Relaxed structures: InAg17Te12

A second In atom was put on Ag sites at different distances from the first, in In-doped Ag3Te2. All runs used one cell of 30 atoms, in which the atoms and the lattice relaxed.

InAg17Te12 (C2), relaxed in PBEsol:
{"group": "C2", "cell": {"a": 12.192, "b": 13.033, "c": 9.671, "beta": 108.86}, "sites": [["Ag", "2b", 0, 0.4273, 0.5], ["Ag", "4c", 0.0736, 0.9279, 0.8536], ["Ag", "4c", 0.0827, 0.575, 0.336], ["Ag", "4c", 0.0835, 0.4328, 0.8376], ["Ag", "4c", 0.0888, 0.084, 0.3281], ["Ag", "4c", 0.1706, 0.4308, 0.17], ["Ag", "4c", 0.1747, 0.9364, 0.1683], ["Ag", "4c", 0.2444, 0.4276, 0.5098], ["Ag", "4c", 0.2497, 0.5824, 0.0074], ["In", "2b", 0, 0.9008, 0.5], ["Te", "2a", 0, 0.0927, 0], ["Te", "2a", 0, 0.5863, 0], ["Te", "4c", 0.0814, 0.2965, 0.3292], ["Te", "4c", 0.0918, 0.7872, 0.3173], ["Te", "4c", 0.1521, 0.0704, 0.6575], ["Te", "4c", 0.1649, 0.5888, 0.6643], ["Te", "4c", 0.2487, 0.2951, 0.9999]]}

InAg17Te12 (C2), relaxed in r2SCAN:
{"group": "C2", "cell": {"a": 12.708, "b": 13.209, "c": 9.774, "beta": 109.41}, "sites": [["Ag", "2b", 0, 0.4295, 0.5], ["Ag", "4c", 0.0546, 0.916, 0.873], ["Ag", "4c", 0.0683, 0.5789, 0.3305], ["Ag", "4c", 0.0889, 0.4338, 0.8472], ["Ag", "4c", 0.0937, 0.0873, 0.3289], ["Ag", "4c", 0.1665, 0.4342, 0.1716], ["Ag", "4c", 0.1852, 0.9361, 0.1756], ["Ag", "4c", 0.2341, 0.4335, 0.5012], ["Ag", "4c", 0.2413, 0.0832, 0.9797], ["In", "2b", 0, 0.8952, 0.5], ["Te", "2a", 0, 0.0921, 0], ["Te", "2a", 0, 0.5843, 0], ["Te", "4c", 0.0739, 0.3006, 0.3251], ["Te", "4c", 0.1021, 0.79, 0.3312], ["Te", "4c", 0.1441, 0.0574, 0.6559], ["Te", "4c", 0.1663, 0.589, 0.6647], ["Te", "4c", 0.2461, 0.7981, 0.9895]]}

InAg8Te6 (P1), close pair, relaxed in PBEsol:
30
Lattice="-4.7562 -4.5711 -6.3014 4.3943 4.6329 -6.1027 8.9448 -4.3994 0.2657" pbc="T T T"
Ag 4.998 -1.661 -10.495
In 1.935 0.393 -10.268
Ag 6.414 -4.275 -10.187
In -0.408 -2.496 -9.928
Te 4.285 0.379 -8.758
Te 4.063 -3.82 -8.71
Te 8.529 -4.299 -8.42
Ag 1.858 -4.949 -6.923
Te 1.482 -2.216 -6.452
Ag 4.036 -1.258 -6.491
Ag 4.161 4.388 -6.249
Ag 4.526 -4.202 -6.007
Te 6.173 -6.604 -5.857
Te 6.647 -1.922 -5.89
Ag 8.212 0.524 -5.845
Te 2.386 2.047 -5.713
Ag 8.944 -3.953 -5.649
Te 6.336 2.655 -5.615
Ag 3.5 -6.552 -4.736
Ag 2.16 -3.831 -4.295
Ag -0.376 -1.948 -4.312
Ag 2.247 -0.678 -4.217
Ag 6.581 -4.351 -4.017
Ag 9.097 -1.578 -3.951
Ag 4.58 -2.308 -3.867
Ag 6.554 -0.319 -3.565
Te 4.132 -4.776 -2.623
Te 8.967 -3.998 -2.559
Te 4.075 -0.231 -2.08
Te 6.397 -3.061 -0.305

InAg8Te6 (P1), close pair, relaxed in r2SCAN:
30
Lattice="-4.8339 -4.755 -6.4689 4.5122 4.7501 -6.2494 9.0877 -4.4937 0.2152" pbc="T T T"
Ag 5.144 -1.709 -10.644
In 1.93 0.315 -10.571
Ag 6.613 -4.316 -10.455
Te 4.291 0.392 -9.061
Te 4.18 -4.015 -8.96
Te 8.719 -4.587 -8.711
Ag 1.95 -5.075 -7.106
Ag 4.17 -1.31 -6.745
Te 1.616 -2.323 -6.575
Ag 13.117 -0.202 -6.385
Ag 4.672 -4.307 -6.213
Te 6.788 -1.932 -6.053
Ag 8.3 0.568 -6.079
Te 6.287 -6.814 -5.981
Ag 8.999 -3.968 -5.855
Te 2.39 2.055 -5.831
Te 6.408 2.769 -5.773
Ag 3.56 -6.644 -4.871
Ag -0.347 -1.978 -4.525
Ag 2.207 -3.956 -4.402
Ag 2.301 -0.797 -4.293
Ag 6.678 -4.537 -4.136
Ag 4.705 -2.4 -4.044
Ag 9.447 -1.595 -3.929
In 4.427 2.114 -3.817
Ag 6.802 -0.476 -3.645
Te 4.209 -4.87 -2.74
Te 9.098 -4.131 -2.734
Te 4.247 -0.205 -2.289
Te 6.463 -3.022 -0.191

InAg8Te6 (P1), middle pair, relaxed in PBEsol:
30
Lattice="-4.7801 -4.7333 -6.2018 4.9205 4.8188 -6.3637 8.7888 -3.8546 -0.0687" pbc="T T T"
Ag 6.687 -3.958 -10.857
Ag 5.283 -1.527 -10.606
In 2.208 0.327 -10.36
Ag 8.21 -1.722 -10.023
Te 4.688 0.665 -9.057
Te 4.569 -3.798 -8.984
Te -0.02 -0.321 -8.767
Ag 4.514 4.072 -6.66
Te 2.382 2.204 -6.562
Te 2.277 -6.731 -6.369
Te 2.226 -2.268 -6.45
Ag 4.173 -0.019 -6.418
Ag 4.147 -4.584 -6.21
Ag 0.07 -4.223 -6.203
Te 6.618 -1.568 -6.214
Ag 8.873 -3.331 -6.144
Te -2.442 -2.576 -6.044
Te 6.863 2.773 -5.886
Ag 6.533 -4.04 -4.56
Ag 0.008 -1.95 -4.569
Ag 4.393 -2.222 -4.514
Ag 2.312 -0.23 -4.32
Ag 4.071 2.219 -4.318
Ag 2.157 -3.993 -4.185
Ag 9.825 -1.422 -4.176
In 7.025 0.391 -4.241
Te 8.787 -3.608 -2.912
Te 4.639 0.038 -2.725
Te 4.487 -4.32 -2.601
Ag 4.348 -2.239 -0.761

InAg8Te6 (P1), middle pair, relaxed in r2SCAN:
30
Lattice="-4.876 -4.8256 -6.376 4.9436 4.8768 -6.4568 8.9922 -4.0122 -0.0285" pbc="T T T"
Ag 6.792 -4.129 -11.022
Ag 5.356 -1.665 -10.819
In 2.167 0.29 -10.624
Ag 8.283 -1.79 -10.197
Te 4.669 0.561 -9.333
Te 4.57 -4.019 -9.216
Te -0.043 -0.219 -8.948
Ag 4.483 4.131 -6.8
Ag 4.233 -0.174 -6.659
Te 2.289 -2.412 -6.561
Te 2.311 -6.983 -6.481
Te 2.506 2.107 -6.515
Ag 0.106 -4.356 -6.381
Ag 4.213 -4.785 -6.33
Te 6.747 -1.577 -6.262
Ag 8.996 -3.373 -6.206
Te -2.512 -2.606 -6.172
Te 6.921 2.812 -5.967
Ag -0.002 -1.993 -4.797
Ag 6.659 -4.221 -4.594
Ag 4.511 -2.341 -4.613
Ag 2.386 -0.291 -4.47
Ag 2.209 -4.083 -4.259
In 7.091 0.421 -4.308
Ag 10.067 -1.592 -4.105
Ag 4.065 2.328 -4.146
Te 9.008 -3.877 -2.997
Te 4.72 0.003 -2.77
Te 4.534 -4.415 -2.654
Ag 4.437 -2.334 -0.733

InAg8Te6 (P1), far pair, relaxed in PBEsol:
30
Lattice="-4.4201 -4.3315 -6.3652 4.3313 4.4825 -6.4046 8.732 -4.3859 0.1094" pbc="T T T"
Ag 8.215 -2.183 -10.786
Ag 6.447 -4.569 -10.645
Ag 5.25 -1.865 -10.55
In 2.225 -0.047 -10.464
Te 4.159 -3.967 -9.145
Te 4.567 0.393 -9.005
Te 8.556 -4.296 -8.898
Te 2.221 -6.217 -6.61
Te 1.817 -2.012 -6.554
Te 6.411 -2.362 -6.481
Te 10.836 -1.964 -6.471
Ag 4.577 -4.519 -6.379
Ag 0.047 -4.38 -6.381
Ag 4.293 4.253 -6.413
Te -2.308 -2.612 -6.24
Ag 8.885 0.463 -6.19
Te 6.629 2.284 -6.213
Ag 8.516 -4.334 -6.08
In 4.059 -0.25 -6.146
Ag 2.368 -3.929 -4.596
Ag 8.44 -1.872 -4.531
Ag 6.357 0.053 -4.462
Ag 4.342 2.156 -4.361
Ag 1.899 0.725 -4.293
Ag 6.377 -5.054 -4.164
Ag 4.931 -2.506 -4.141
Ag 0.442 -1.774 -4.138
Te 4.063 -0.204 -2.81
Te 8.361 -3.955 -2.612
Te 4.161 -4.571 -2.509

InAg8Te6 (P1), far pair, relaxed in r2SCAN:
30
Lattice="-4.5404 -4.46 -6.4478 4.4075 4.6318 -6.4699 8.9221 -4.5177 0.1451" pbc="T T T"
Ag 6.521 -4.635 -10.763
Ag 8.363 -2.327 -10.764
In 2.218 -0.038 -10.572
Ag 5.398 -1.893 -10.454
Te 4.225 -4.096 -9.215
Te -0.213 -0.103 -9.182
Te 4.524 0.463 -9.072
Ag 0.087 -4.404 -6.655
Ag 4.368 4.456 -6.573
Te 2.217 -6.327 -6.507
Te 6.482 -2.448 -6.485
Te 1.879 -2.002 -6.531
Te 11.047 -1.929 -6.493
Ag 4.647 -4.685 -6.399
Ag 9.093 0.568 -6.252
Te -2.347 -2.725 -6.239
In 4.273 -0.463 -6.247
Te 6.82 2.433 -6.199
Ag 8.702 -4.455 -6.136
Ag 4.323 2.113 -4.705
Ag 2.351 -4.016 -4.589
Ag 8.598 -1.849 -4.613
Ag 6.525 0.177 -4.461
Ag 1.873 0.787 -4.4
Ag 6.47 -5.273 -4.134
Ag 5.053 -2.691 -4.093
Ag 0.51 -1.76 -4.087
Te 4.125 -0.234 -2.998
Te 8.49 -4.009 -2.697
Te 4.183 -4.751 -2.511
